Relaxed structures from a DFT study of interstitial H near the interface of pseudomorphic Al0.25Ga0.75N on GaN(0001)

They can include metastable forms and reference structures, such as a clean host or a free molecule. Learned potentials proposed many of the starting structures, and made any amorphous part.

A periodic cell (Al20Ga140HN160, net moment 1 μB), relaxed in r2SCAN:
321
Lattice="12.7344 0 0 0 11.0283 0 0 0 25.7721" pbc="T T T"
N 6.394 7.363 0.637
N 12.707 7.363 0.637
N 3.184 1.835 0.657
N 6.374 1.839 0.703
N 9.551 1.839 0.66
N 12.727 1.839 0.703
N 1.584 4.565 0.681
N 4.783 4.565 0.681
N 7.958 4.596 0.704
N 11.143 4.596 0.704
N 9.551 7.357 0.702
N 1.571 10.126 0.681
N 4.796 10.126 0.682
N 7.964 10.109 0.704
N 11.138 10.109 0.704
N 3.184 7.354 0.78
Ga 1.51 6.392 1.244
Ga 4.857 6.392 1.244
Ga 1.589 0.935 1.332
Ga 4.778 0.935 1.332
Ga 7.968 0.921 1.333
Ga 11.133 0.921 1.333
Ga 3.184 3.663 1.327
Ga 6.379 3.666 1.345
Ga 9.551 3.668 1.333
Ga 12.722 3.666 1.345
Ga 7.968 6.435 1.333
Ga 11.134 6.435 1.333
Ga 6.376 9.189 1.328
Ga 9.551 9.191 1.345
Ga 12.726 9.189 1.328
Ga 3.183 9.279 1.258
N 1.551 6.41 3.231
N 4.817 6.41 3.231
Ga 3.184 7.347 3.235
N 3.184 9.231 3.241
N 1.594 0.919 3.288
N 4.774 0.919 3.288
N 7.961 0.919 3.289
N 11.141 0.919 3.289
N 0.001 3.676 3.296
N 3.184 3.676 3.284
N 6.367 3.676 3.296
N 9.551 3.674 3.289
N 7.956 6.435 3.289
N 11.146 6.436 3.289
N 0.003 9.187 3.285
N 6.364 9.187 3.285
N 9.551 9.19 3.297
Ga 3.184 1.836 3.935
Ga 6.37 1.836 3.932
Ga 9.551 1.838 3.935
Ga 12.731 1.836 3.932
Ga 1.594 4.585 3.933
Ga 4.774 4.585 3.933
Ga 7.961 4.595 3.932
Ga 11.141 4.595 3.932
Ga 6.375 7.358 3.936
Ga 9.551 7.353 3.932
Ga 12.727 7.358 3.936
Ga 1.583 10.112 3.934
Ga 4.785 10.112 3.933
Ga 7.961 10.111 3.932
Ga 11.141 10.111 3.932
H 3.183 7.372 5.143
N 3.183 1.843 5.889
N 6.368 1.838 5.885
N 9.55 1.837 5.888
N 12.733 1.838 5.885
N 1.592 4.601 5.887
N 4.775 4.601 5.886
N 7.959 4.596 5.887
N 11.142 4.596 5.887
N 0.004 7.351 5.888
N 6.362 7.351 5.888
N 9.55 7.354 5.886
N 1.596 10.109 5.888
N 4.771 10.109 5.888
N 7.955 10.107 5.886
N 11.146 10.107 5.886
N 3.183 7.356 6.153
Ga 1.588 0.927 6.531
Ga 4.779 0.927 6.531
Ga 7.96 0.918 6.529
Ga 11.141 0.918 6.529
Ga 3.183 3.679 6.536
Ga 6.372 3.672 6.53
Ga 9.55 3.675 6.529
Ga 12.728 3.672 6.53
Ga 7.966 6.433 6.53
Ga 11.135 6.433 6.53
Ga -0.001 9.192 6.536
Ga 6.367 9.192 6.536
Ga 9.55 9.192 6.529
Ga 1.536 6.402 6.594
Ga 4.831 6.402 6.594
Ga 3.183 9.259 6.599
N 1.591 0.92 8.484
N 4.777 0.92 8.484
N 7.959 0.919 8.482
N 11.143 0.919 8.482
N 0.001 3.676 8.485
N 3.184 3.679 8.488
N 6.367 3.676 8.485
N 9.551 3.677 8.482
N 1.582 6.428 8.524
N 4.786 6.428 8.524
N 7.959 6.435 8.483
N 11.143 6.435 8.483
N 0.002 9.19 8.488
N 3.184 9.205 8.53
N 6.365 9.19 8.488
N 9.551 9.191 8.484
Ga 3.184 1.838 9.124
Ga 6.37 1.838 9.125
Ga 9.551 1.839 9.12
Ga 12.732 1.838 9.125
Ga 1.591 4.586 9.144
Ga 4.777 4.586 9.144
Ga 7.961 4.596 9.124
Ga 11.141 4.596 9.124
Ga 3.184 7.352 9.144
Ga 6.378 7.356 9.141
Ga 9.551 7.352 9.124
Ga 12.724 7.356 9.141
Ga 1.582 10.119 9.145
Ga 4.786 10.119 9.145
Ga 7.96 10.111 9.124
Ga 11.142 10.111 9.124
N -0.001 1.836 11.079
N 3.183 1.838 11.076
N 6.367 1.836 11.079
N 9.55 1.839 11.072
N 1.594 4.594 11.092
N 4.773 4.594 11.092
N 7.961 4.598 11.079
N 11.14 4.598 11.079
N 3.183 7.35 11.092
N 6.37 7.355 11.086
N 9.55 7.35 11.079
N 12.731 7.355 11.086
N 1.586 10.114 11.093
N 4.781 10.114 11.093
N 7.957 10.111 11.079
N 11.144 10.111 11.079
Ga 1.592 0.924 11.724
Ga 4.775 0.924 11.724
Ga 7.961 0.921 11.717
Ga 11.14 0.921 11.717
Ga 3.183 3.672 11.728
Ga 6.37 3.675 11.712
Ga 9.55 3.675 11.717
Ga 12.731 3.675 11.712
Ga 1.588 6.434 11.726
Ga 4.779 6.434 11.726
Ga 7.96 6.434 11.723
Ga 11.141 6.434 11.723
Ga 3.183 9.193 11.714
Ga 6.371 9.191 11.727
Ga 9.55 9.191 11.707
Ga 12.73 9.191 11.727
N 1.623 0.939 13.682
N 4.744 0.939 13.682
N 7.99 0.938 13.677
N 11.111 0.937 13.677
N 3.184 3.64 13.684
N 9.551 3.641 13.676
N -0.001 3.676 13.657
N 6.368 3.676 13.657
N 1.56 6.452 13.683
N 4.807 6.452 13.683
N 7.929 6.451 13.681
N 11.173 6.451 13.68
N -0.001 9.155 13.684
N 3.184 9.191 13.659
N 6.368 9.155 13.684
N 9.551 9.191 13.654
Ga -0.001 1.839 14.294
Al 3.184 1.839 14.285
Ga 6.368 1.839 14.294
Al 9.551 1.839 14.278
Ga 1.591 4.595 14.295
Ga 4.777 4.595 14.295
Ga 7.96 4.595 14.293
Ga 11.142 4.595 14.293
Al -0.001 7.353 14.283
Ga 3.184 7.353 14.295
Al 6.368 7.353 14.283
Ga 9.551 7.354 14.294
Ga 1.592 10.11 14.295
Ga 4.775 10.11 14.295
Ga 7.96 10.11 14.293
Ga 11.141 10.11 14.293
N 3.184 1.839 16.177
N 9.551 1.839 16.171
N 0 1.874 16.249
N 6.367 1.874 16.249
N 7.928 4.578 16.249
N 11.173 4.578 16.249
N 0 7.353 16.175
N 6.367 7.353 16.175
N 9.551 7.389 16.249
N 7.99 10.092 16.249
N 11.111 10.092 16.249
N 1.56 4.578 16.251
N 4.806 4.578 16.251
N 3.184 7.389 16.251
N 1.623 10.092 16.251
N 4.744 10.091 16.251
Ga 1.597 0.923 16.85
Ga 4.77 0.923 16.85
Ga 7.966 0.923 16.848
Ga 11.136 0.923 16.848
Al 0 3.677 16.845
Al 6.367 3.677 16.845
Ga 9.551 3.669 16.848
Ga 7.953 6.437 16.849
Ga 11.148 6.437 16.849
Al 3.183 9.19 16.847
Al 9.55 9.191 16.845
Ga 3.183 3.67 16.851
Ga 1.586 6.437 16.851
Ga 4.781 6.438 16.851
Ga 0 9.184 16.85
Ga 6.367 9.184 16.85
N 0 3.677 18.736
N 6.367 3.677 18.736
N 3.183 9.19 18.739
N 9.551 9.191 18.734
N 1.624 0.938 18.806
N 4.743 0.938 18.806
N 7.993 0.939 18.804
N 11.109 0.939 18.804
N 3.184 3.639 18.808
N 9.551 3.638 18.803
N 1.559 6.453 18.808
N 4.808 6.453 18.808
N 7.926 6.453 18.806
N 11.176 6.453 18.806
N 0 9.152 18.808
N 6.367 9.152 18.808
Ga -0.001 1.845 19.404
Al 3.184 1.838 19.402
Ga 6.368 1.845 19.404
Al 9.551 1.839 19.404
Ga 1.585 4.593 19.407
Ga 4.782 4.593 19.407
Ga 7.954 4.592 19.404
Ga 11.147 4.592 19.404
Al 0 7.352 19.406
Ga 3.184 7.359 19.409
Al 6.367 7.352 19.406
Ga 9.551 7.36 19.404
Ga 1.598 10.106 19.407
Ga 4.769 10.106 19.407
Ga 7.966 10.107 19.404
Ga 11.136 10.107 19.404
N 3.184 1.838 21.289
N 9.551 1.838 21.293
N 0.001 7.351 21.297
N 6.366 7.351 21.297
N 6.369 1.876 21.361
N 12.733 1.876 21.361
N 1.557 4.578 21.367
N 4.81 4.578 21.367
N 7.928 4.575 21.361
N 11.173 4.576 21.361
N 3.184 7.39 21.372
N 9.551 7.392 21.361
N 1.626 10.09 21.368
N 4.741 10.09 21.368
N 7.994 10.092 21.361
N 11.108 10.092 21.361
Ga 1.597 0.927 21.959
Ga 4.77 0.927 21.959
Ga 7.967 0.923 21.964
Ga 11.135 0.923 21.964
Ga 3.183 3.666 21.956
Al 6.371 3.675 21.96
Ga 9.551 3.668 21.964
Al 12.73 3.675 21.96
Ga 1.586 6.438 21.968
Ga 4.781 6.438 21.968
Ga 7.956 6.435 21.959
Ga 11.145 6.435 21.959
Al 3.183 9.19 21.97
Ga 6.371 9.185 21.957
Al 9.551 9.191 21.964
Ga 12.73 9.185 21.957
N 1.625 0.945 23.915
N 4.742 0.945 23.915
N 7.996 0.939 23.921
N 11.106 0.939 23.921
N 3.184 3.63 23.912
N 9.551 3.635 23.922
N 6.374 3.673 23.852
N 12.727 3.673 23.852
N 1.558 6.454 23.938
N 4.809 6.454 23.938
N 7.929 6.45 23.915
N 11.173 6.45 23.914
N 3.184 9.188 23.874
N 6.373 9.153 23.912
N 9.551 9.19 23.857
N 12.728 9.153 23.912
Al 3.184 1.835 24.528
Ga 6.372 1.842 24.521
Al 9.551 1.839 24.533
Ga 12.73 1.842 24.521
Ga 1.585 4.576 24.501
Ga 4.782 4.576 24.501
Ga 7.958 4.593 24.522
Ga 11.144 4.593 24.522
Ga 3.184 7.356 24.53
Al 6.382 7.358 24.512
Ga 9.551 7.357 24.52
Al 12.72 7.358 24.512
Ga 1.581 10.117 24.501
Ga 4.786 10.117 24.501
Ga 7.967 10.109 24.522
Ga 11.134 10.109 24.522

A periodic cell (Al20Ga140HN160, net moment 1 μB), relaxed in r2SCAN:
321
Lattice="12.7344 0 0 0 11.0283 0 0 0 25.7721" pbc="T T T"
N 0.004 1.837 0.706
N 3.185 1.834 0.661
N 6.37 1.836 0.705
N 9.556 1.835 0.659
N 1.592 4.591 0.706
N 4.778 4.586 0.702
N 7.961 4.584 0.699
N 11.148 4.592 0.705
N 6.372 7.348 0.664
N 0.005 7.35 0.66
N 3.184 7.352 0.705
N 9.561 7.355 0.699
N 1.598 10.105 0.708
N 4.775 10.107 0.705
N 7.968 10.109 0.701
N 11.147 10.107 0.705
Ga 1.599 0.918 1.33
Ga 4.772 0.921 1.328
Ga 7.969 0.922 1.327
Ga 11.142 0.919 1.329
Ga 0.003 3.672 1.341
Ga 3.183 3.665 1.328
Ga 6.369 3.671 1.336
Ga 9.557 3.665 1.325
Ga 1.588 6.432 1.328
Ga 4.775 6.426 1.31
Ga 7.972 6.425 1.296
Ga 11.156 6.433 1.325
Ga 0.005 9.182 1.329
Ga 3.187 9.187 1.343
Ga 6.373 9.193 1.31
Ga 9.557 9.191 1.336
N 1.596 0.915 3.288
N 4.777 0.916 3.288
N 7.964 0.919 3.286
N 11.144 0.918 3.287
N 0.002 3.673 3.295
N 3.184 3.669 3.287
N 6.368 3.672 3.292
N 9.555 3.67 3.285
N 1.595 6.43 3.289
N 4.783 6.424 3.277
N 7.991 6.415 3.264
N 11.152 6.433 3.285
N 0.006 9.186 3.287
N 3.192 9.184 3.301
N 6.379 9.186 3.277
N 9.557 9.19 3.292
Ga 6.409 7.327 3.781
Ga 0.003 1.835 3.926
Ga 3.183 1.832 3.926
Ga 6.371 1.833 3.924
Ga 9.557 1.836 3.925
Ga 1.592 4.59 3.926
Ga 4.774 4.584 3.918
Ga 7.964 4.58 3.911
Ga 11.145 4.594 3.922
Ga 3.183 7.343 3.92
Ga 0.005 7.352 3.926
Ga 9.568 7.355 3.91
Ga 1.596 10.106 3.927
Ga 4.782 10.111 3.92
Ga 7.969 10.113 3.918
Ga 11.152 10.111 3.924
H 5.39 7.919 5.515
N 6.239 7.423 5.832
N -0.001 1.839 5.882
N 3.176 1.826 5.882
N 6.367 1.834 5.883
N 9.553 1.853 5.881
N 1.586 4.594 5.884
N 4.762 4.56 5.88
N 7.934 4.612 5.874
N 11.134 4.603 5.88
N 3.19 7.341 5.89
N 9.525 7.365 5.873
N 12.724 7.356 5.882
N 1.597 10.102 5.885
N 4.79 10.101 5.89
N 7.984 10.134 5.88
N 11.147 10.114 5.881
Ga 1.584 0.912 6.526
Ga 4.768 0.926 6.526
Ga 7.971 0.946 6.528
Ga 11.144 0.925 6.524
Ga 3.159 3.651 6.528
Ga 6.359 3.662 6.531
Ga 9.551 3.684 6.522
Ga 12.726 3.676 6.523
Ga 1.573 6.431 6.525
Ga 8.01 6.405 6.54
Ga 11.14 6.436 6.522
Ga 0.001 9.193 6.526
Ga 3.18 9.19 6.539
Ga 9.565 9.205 6.53
Ga 4.683 6.322 6.601
Ga 6.419 9.321 6.602
N 1.586 0.918 8.479
N 4.771 0.92 8.48
N 7.957 0.924 8.481
N 11.137 0.924 8.478
N 3.175 3.675 8.481
N 6.359 3.676 8.483
N 9.54 3.687 8.474
N 12.726 3.68 8.479
N 1.583 6.435 8.478
N 4.763 6.422 8.51
N 7.935 6.447 8.46
N 11.129 6.439 8.474
N 3.183 9.189 8.489
N 6.371 9.204 8.511
N 9.548 9.196 8.482
N 12.731 9.193 8.478
Ga 3.175 1.836 9.123
Ga 6.363 1.835 9.126
Ga 9.55 1.846 9.12
Ga 12.73 1.84 9.12
Ga 1.583 4.596 9.123
Ga 4.764 4.576 9.146
Ga 7.949 4.595 9.123
Ga 11.135 4.6 9.119
Ga 3.163 7.355 9.138
Ga 6.353 7.359 9.13
Ga 9.546 7.361 9.123
Ga 12.725 7.356 9.119
Ga 1.584 10.112 9.125
Ga 4.763 10.12 9.139
Ga 7.972 10.125 9.146
Ga 11.145 10.117 9.123
N 3.178 1.839 11.072
N 6.363 1.837 11.078
N 9.546 1.843 11.07
N 12.73 1.838 11.074
N 1.588 4.598 11.076
N 4.766 4.594 11.088
N 7.954 4.603 11.072
N 11.134 4.6 11.072
N 3.176 7.351 11.084
N 6.36 7.355 11.072
N 9.541 7.352 11.072
N 12.727 7.354 11.069
N 1.585 10.112 11.077
N 4.772 10.113 11.085
N 7.955 10.116 11.088
N 11.14 10.113 11.076
Ga 1.587 0.921 11.718
Ga 4.768 0.924 11.723
Ga 7.958 0.927 11.723
Ga 11.137 0.923 11.717
Ga 3.173 3.673 11.723
Ga 6.364 3.676 11.712
Ga 9.546 3.679 11.716
Ga 12.728 3.678 11.705
Ga 1.58 6.434 11.72
Ga 4.769 6.435 11.723
Ga 7.951 6.437 11.721
Ga 11.137 6.436 11.716
Ga 3.176 9.193 11.713
Ga 6.363 9.192 11.723
Ga 9.55 9.192 11.711
Ga 12.729 9.19 11.718
N 1.619 0.938 13.676
N 4.741 0.939 13.679
N 7.987 0.939 13.679
N 11.108 0.939 13.675
N 3.179 3.641 13.679
N 9.546 3.642 13.674
N 6.364 3.677 13.655
N 12.73 3.677 13.65
N 1.556 6.452 13.677
N 4.803 6.452 13.678
N 7.924 6.453 13.676
N 11.169 6.453 13.673
N 3.18 9.191 13.656
N 6.364 9.155 13.678
N 9.548 9.191 13.654
N 12.731 9.155 13.675
Al 3.179 1.839 14.282
Ga 6.364 1.84 14.296
Al 9.548 1.84 14.28
Ga 12.731 1.84 14.292
Ga 1.586 4.596 14.294
Ga 4.772 4.595 14.294
Ga 7.956 4.596 14.294
Ga 11.139 4.596 14.291
Ga 3.179 7.353 14.294
Al 6.363 7.353 14.283
Ga 9.548 7.353 14.294
Al 12.73 7.353 14.28
Ga 1.588 10.11 14.294
Ga 4.771 10.11 14.295
Ga 7.957 10.111 14.294
Ga 11.14 10.111 14.293
N 3.181 1.838 16.173
N 9.549 1.839 16.172
N 6.365 1.874 16.25
N 12.732 1.874 16.247
N 1.558 4.577 16.248
N 4.804 4.577 16.248
N 7.926 4.578 16.248
N 11.171 4.578 16.246
N 3.181 7.388 16.248
N 6.365 7.352 16.174
N 9.548 7.388 16.248
N 12.732 7.353 16.172
N 1.62 10.092 16.248
N 4.742 10.091 16.249
N 7.988 10.092 16.248
N 11.109 10.092 16.247
Ga 11.135 0.923 16.85
Al 6.365 3.677 16.848
Al 12.732 3.676 16.846
Al 3.181 9.19 16.847
Al 9.549 9.191 16.847
Ga 1.595 0.923 16.851
Ga 4.767 0.923 16.852
Ga 7.964 0.923 16.851
Ga 3.181 3.669 16.851
Ga 9.549 3.67 16.851
Ga 1.583 6.437 16.851
Ga 4.779 6.437 16.852
Ga 7.951 6.437 16.852
Ga 11.147 6.437 16.851
Ga 6.365 9.184 16.852
Ga 12.732 9.183 16.85
N -0.001 3.675 18.736
N 6.366 3.676 18.738
N 3.183 9.19 18.737
N 9.55 9.19 18.737
N 1.624 0.938 18.806
N 4.741 0.937 18.807
N 7.992 0.938 18.806
N 11.109 0.938 18.806
N 3.183 3.637 18.807
N 9.55 3.637 18.806
N 1.558 6.452 18.806
N 4.808 6.452 18.807
N 7.925 6.452 18.807
N 11.175 6.452 18.806
N -0.001 9.151 18.806
N 6.367 9.151 18.807
Ga -0.001 1.844 19.409
Al 3.183 1.837 19.408
Ga 6.367 1.844 19.408
Al 9.551 1.837 19.407
Ga 1.585 4.591 19.409
Ga 4.78 4.591 19.409
Ga 7.953 4.591 19.409
Ga 11.148 4.591 19.408
Al 0 7.352 19.407
Ga 3.183 7.358 19.409
Al 6.367 7.352 19.409
Ga 9.551 7.358 19.409
Ga 1.597 10.105 19.409
Ga 4.769 10.105 19.409
Ga 7.964 10.105 19.409
Ga 11.137 10.105 19.408
N 3.184 1.836 21.296
N 9.552 1.836 21.295
N 0.001 7.351 21.295
N 6.368 7.351 21.297
N 0.001 1.875 21.366
N 6.368 1.874 21.365
N 1.559 4.575 21.366
N 4.809 4.575 21.367
N 7.927 4.574 21.366
N 11.177 4.575 21.365
N 3.185 7.389 21.367
N 9.552 7.389 21.366
N 1.626 10.089 21.366
N 4.743 10.089 21.367
N 7.993 10.089 21.366
N 11.111 10.089 21.365
Ga 1.599 0.921 21.968
Ga 4.769 0.922 21.967
Ga 7.967 0.922 21.966
Ga 11.137 0.921 21.967
Al 0.001 3.674 21.968
Ga 3.183 3.667 21.967
Al 6.368 3.674 21.966
Ga 9.553 3.667 21.966
Ga 1.586 6.435 21.967
Ga 4.782 6.435 21.968
Ga 7.954 6.435 21.967
Ga 11.151 6.435 21.966
Ga 0.001 9.181 21.967
Al 3.184 9.189 21.968
Ga 6.368 9.181 21.968
Al 9.553 9.189 21.966
N 1.629 0.937 23.925
N 4.742 0.937 23.924
N 7.997 0.938 23.923
N 11.111 0.937 23.924
N 3.184 3.632 23.924
N 9.555 3.633 23.922
N 0.002 3.674 23.861
N 6.369 3.672 23.859
N 1.559 6.45 23.924
N 4.812 6.451 23.926
N 7.927 6.451 23.925
N 11.182 6.451 23.922
N 0.003 9.148 23.924
N 6.37 9.148 23.926
N 3.185 9.188 23.86
N 9.555 9.19 23.858
Ga 0.003 1.84 24.525
Al 3.185 1.835 24.533
Ga 6.369 1.839 24.523
Al 9.554 1.835 24.532
Ga 1.59 4.59 24.524
Ga 4.78 4.588 24.52
Ga 7.958 4.586 24.517
Ga 11.15 4.59 24.523
Al 6.37 7.35 24.531
Al 0.004 7.35 24.533
Ga 3.184 7.355 24.522
Ga 9.558 7.356 24.517
Ga 1.598 10.105 24.525
Ga 4.772 10.106 24.522
Ga 7.968 10.107 24.519
Ga 11.143 10.106 24.523

A periodic cell (Al20Ga140HN160, charge -1), relaxed in r2SCAN:
321
Lattice="12.7344 0 0 0 11.0283 0 0 0 25.7721" pbc="T T T"
N 0 1.838 0.71
N 3.179 1.843 0.657
N 6.372 1.845 0.703
N 9.551 1.836 0.665
N 1.589 4.59 0.701
N 4.777 4.593 0.699
N 7.959 4.59 0.701
N 11.144 4.593 0.708
N 3.181 7.354 0.697
N 6.37 7.352 0.652
N 9.555 7.358 0.702
N 12.73 7.356 0.656
N 1.591 10.111 0.702
N 4.774 10.113 0.698
N 7.963 10.111 0.702
N 11.141 10.107 0.711
Ga 1.599 0.92 1.345
Ga 4.77 0.932 1.327
Ga 7.962 0.92 1.344
Ga 11.137 0.92 1.343
Ga 3.185 3.674 1.341
Ga 9.55 3.668 1.34
Ga 1.58 6.434 1.325
Ga 4.781 6.436 1.328
Ga 7.959 6.434 1.325
Ga 11.148 6.437 1.338
Ga 0.002 9.186 1.344
Ga 3.183 9.192 1.34
Ga 6.368 9.186 1.329
Ga 0 3.674 1.352
Ga 6.365 3.68 1.353
Ga 9.548 9.192 1.356
N 1.598 0.917 3.296
N 4.773 0.945 3.266
N 7.956 0.917 3.296
N 11.14 0.916 3.294
N 3.186 3.685 3.292
N 6.364 3.687 3.299
N 9.552 3.667 3.291
N 12.733 3.669 3.299
N 1.573 6.426 3.264
N 4.777 6.438 3.268
N 7.974 6.426 3.264
N 11.144 6.431 3.288
N 0.005 9.19 3.296
N 3.185 9.192 3.277
N 6.366 9.19 3.27
N 9.546 9.192 3.304
Ga 0.003 1.83 3.938
Ga 3.186 1.848 3.938
Ga 6.364 1.847 3.935
Ga 9.548 1.831 3.941
Ga 1.59 4.597 3.932
Ga 7.962 4.597 3.932
Ga 11.142 4.592 3.934
Ga 3.17 7.345 3.902
Ga 6.38 7.346 3.906
Ga 9.551 7.35 3.932
Ga 0 7.351 3.935
Ga 4.776 10.13 3.904
Ga 11.143 10.105 3.94
Ga 4.774 4.618 3.955
Ga 1.608 10.102 3.957
Ga 7.942 10.102 3.957
N 3.109 7.311 5.814
N 6.441 7.312 5.817
N 4.776 10.201 5.816
N 0.002 1.824 5.891
N 9.549 1.824 5.892
N 3.177 1.867 5.889
N 6.374 1.866 5.887
N 1.577 4.584 5.884
N 4.775 4.643 5.905
N 7.974 4.585 5.884
N 11.142 4.588 5.888
N 9.566 7.351 5.884
N 12.719 7.351 5.886
N 1.627 10.091 5.906
N 7.924 10.091 5.905
N 11.143 10.101 5.893
Ga 1.607 0.902 6.523
Ga 4.776 0.949 6.508
Ga 7.943 0.903 6.523
Ga 11.143 0.908 6.525
Ga 0 3.663 6.523
Ga 3.192 3.706 6.524
Ga 6.358 3.705 6.524
Ga 9.551 3.663 6.523
Ga 1.574 6.425 6.509
Ga 7.977 6.425 6.509
Ga 11.142 6.431 6.524
Ga 0.02 9.191 6.523
Ga 9.53 9.191 6.523
Ga 4.774 6.561 6.555
Ga 3.292 9.131 6.556
Ga 6.259 9.132 6.556
H 4.774 8.275 7.184
N 1.584 0.925 8.483
N 4.775 0.917 8.475
N 7.966 0.925 8.483
N 11.143 0.921 8.484
N 3.179 3.669 8.485
N 6.371 3.669 8.487
N 9.552 3.68 8.481
N 12.733 3.68 8.483
N 1.594 6.435 8.475
N 4.775 6.387 8.537
N 7.957 6.435 8.475
N 11.142 6.435 8.482
N 3.142 9.215 8.54
N 6.408 9.215 8.537
N 9.557 9.191 8.485
N 12.727 9.192 8.483
Ga -0.001 1.842 9.114
Ga 3.182 1.832 9.108
Ga 6.368 1.831 9.11
Ga 9.551 1.843 9.111
Ga 1.597 4.6 9.111
Ga 4.774 4.574 9.13
Ga 7.956 4.6 9.111
Ga 11.141 4.6 9.112
Ga 0.004 7.354 9.109
Ga 3.193 7.357 9.116
Ga 6.357 7.359 9.113
Ga 9.546 7.353 9.111
Ga 1.572 10.121 9.131
Ga 4.776 10.1 9.115
Ga 7.977 10.121 9.13
Ga 11.144 10.108 9.113
N 3.182 1.836 11.07
N 6.369 1.833 11.075
N 9.553 1.842 11.071
N 12.733 1.839 11.076
N 1.594 4.597 11.075
N 4.773 4.584 11.094
N 7.962 4.597 11.075
N 11.14 4.599 11.074
N 3.181 7.349 11.084
N 0 7.354 11.069
N 6.37 7.352 11.079
N 9.551 7.351 11.075
N 1.578 10.118 11.094
N 4.778 10.114 11.084
N 7.968 10.118 11.094
N 11.145 10.112 11.077
Ga 1.591 0.924 11.714
Ga 4.774 0.92 11.709
Ga 7.963 0.924 11.713
Ga 11.141 0.921 11.708
Ga 0 3.679 11.696
Ga 3.181 3.67 11.712
Ga 6.37 3.672 11.701
Ga 9.551 3.677 11.707
Ga 1.591 6.435 11.708
Ga 4.777 6.431 11.704
Ga 7.957 6.435 11.708
Ga 11.144 6.437 11.706
Ga 3.18 9.193 11.693
Ga 6.37 9.191 11.704
Ga 9.554 9.191 11.703
Ga 12.731 9.189 11.714
N -0.001 3.678 13.648
N 3.182 9.192 13.649
N 1.622 0.941 13.678
N 4.744 0.94 13.675
N 7.991 0.94 13.677
N 11.111 0.938 13.673
N 3.181 3.64 13.677
N 9.552 3.642 13.672
N 6.37 3.676 13.653
N 1.559 6.451 13.674
N 4.806 6.451 13.673
N 7.93 6.451 13.674
N 11.174 6.452 13.671
N 6.368 9.156 13.673
N 9.553 9.19 13.654
N 12.732 9.154 13.678
Ga -0.001 1.841 14.285
Al 3.184 1.839 14.275
Ga 6.367 1.839 14.286
Al 9.552 1.84 14.273
Ga 1.591 4.596 14.284
Ga 4.776 4.596 14.281
Ga 7.96 4.596 14.284
Ga 11.143 4.597 14.283
Al 0 7.352 14.273
Ga 3.184 7.354 14.28
Al 6.367 7.353 14.269
Ga 9.551 7.352 14.285
Ga 1.592 10.11 14.283
Ga 4.775 10.11 14.281
Ga 7.959 10.11 14.282
Ga 11.142 10.111 14.287
N 3.184 1.839 16.17
N 9.552 1.84 16.169
N 0 1.875 16.244
N 6.367 1.874 16.245
N 1.56 4.578 16.244
N 4.806 4.578 16.242
N 7.929 4.578 16.244
N 11.174 4.578 16.242
N 0 7.353 16.169
N 3.183 7.389 16.242
N 6.368 7.353 16.166
N 9.552 7.389 16.244
N 1.622 10.092 16.243
N 4.744 10.092 16.242
N 7.991 10.092 16.243
N 11.112 10.093 16.245
Ga 1.597 0.923 16.844
Ga 4.77 0.922 16.844
Ga 7.966 0.923 16.844
Ga 11.137 0.924 16.845
Al 0 3.677 16.841
Ga 3.184 3.67 16.843
Al 6.367 3.677 16.84
Ga 9.551 3.67 16.845
Ga 1.586 6.438 16.843
Ga 4.781 6.438 16.841
Ga 7.953 6.438 16.843
Ga 11.149 6.437 16.845
Ga 0 9.184 16.844
Al 3.184 9.191 16.838
Ga 6.367 9.184 16.842
Al 9.551 9.191 16.84
N -0.001 3.677 18.732
N 6.367 3.677 18.732
N 3.183 9.191 18.731
N 9.551 9.191 18.732
N 1.624 0.939 18.801
N 4.742 0.939 18.801
N 7.993 0.939 18.801
N 11.11 0.939 18.802
N 3.183 3.639 18.801
N 9.551 3.638 18.802
N 1.558 6.453 18.801
N 4.809 6.453 18.8
N 7.926 6.453 18.801
N 11.176 6.453 18.802
N 0 9.153 18.801
N 6.367 9.153 18.8
Ga 0 1.845 19.407
Al 3.184 1.839 19.404
Ga 6.367 1.845 19.405
Al 9.551 1.839 19.405
Ga 1.586 4.593 19.405
Ga 4.781 4.593 19.404
Ga 7.954 4.593 19.405
Ga 11.148 4.592 19.407
Al 0 7.353 19.404
Ga 3.184 7.36 19.404
Al 6.367 7.353 19.403
Ga 9.551 7.36 19.406
Ga 1.597 10.107 19.405
Ga 4.77 10.107 19.405
Ga 7.965 10.107 19.405
Ga 11.137 10.107 19.406
N 3.183 1.839 21.291
N 9.552 1.838 21.293
N 0 7.353 21.292
N 6.368 7.353 21.291
N -0.001 1.877 21.363
N 6.368 1.877 21.361
N 1.558 4.576 21.361
N 4.809 4.577 21.36
N 7.927 4.576 21.361
N 11.176 4.576 21.362
N 3.183 7.391 21.36
N 9.551 7.391 21.362
N 1.624 10.091 21.361
N 4.742 10.091 21.361
N 7.993 10.091 21.361
N 11.11 10.091 21.362
Ga 1.598 0.924 21.968
Ga 4.769 0.924 21.968
Ga 7.966 0.924 21.968
Ga 11.136 0.923 21.971
Al -0.001 3.676 21.97
Ga 3.184 3.669 21.966
Al 6.367 3.677 21.967
Ga 9.551 3.668 21.97
Ga 1.585 6.437 21.968
Ga 4.782 6.438 21.966
Ga 7.953 6.437 21.968
Ga 11.149 6.437 21.968
Ga -0.001 9.184 21.968
Al 3.183 9.191 21.967
Ga 6.368 9.184 21.967
Al 9.551 9.191 21.969
N 1.626 0.94 23.921
N 4.74 0.942 23.921
N 7.995 0.94 23.921
N 11.108 0.939 23.925
N 3.183 3.637 23.918
N 9.552 3.634 23.923
N 6.367 3.677 23.855
N 12.733 3.675 23.86
N 1.555 6.453 23.92
N 4.811 6.454 23.918
N 7.926 6.453 23.92
N 11.178 6.453 23.921
N -0.001 9.151 23.921
N 3.182 9.192 23.856
N 6.368 9.151 23.919
N 9.552 9.192 23.858
Ga 0 1.842 24.534
Al 3.182 1.84 24.537
Ga 6.369 1.845 24.529
Al 9.551 1.837 24.542
Ga 1.588 4.591 24.528
Ga 4.779 4.592 24.527
Ga 7.955 4.591 24.528
Ga 11.147 4.593 24.532
Ga 3.183 7.357 24.525
Al 6.368 7.353 24.533
Ga 9.552 7.359 24.528
Al 12.733 7.354 24.536
Ga 1.595 10.108 24.529
Ga 4.771 10.109 24.526
Ga 7.964 10.108 24.529
Ga 11.139 10.107 24.535
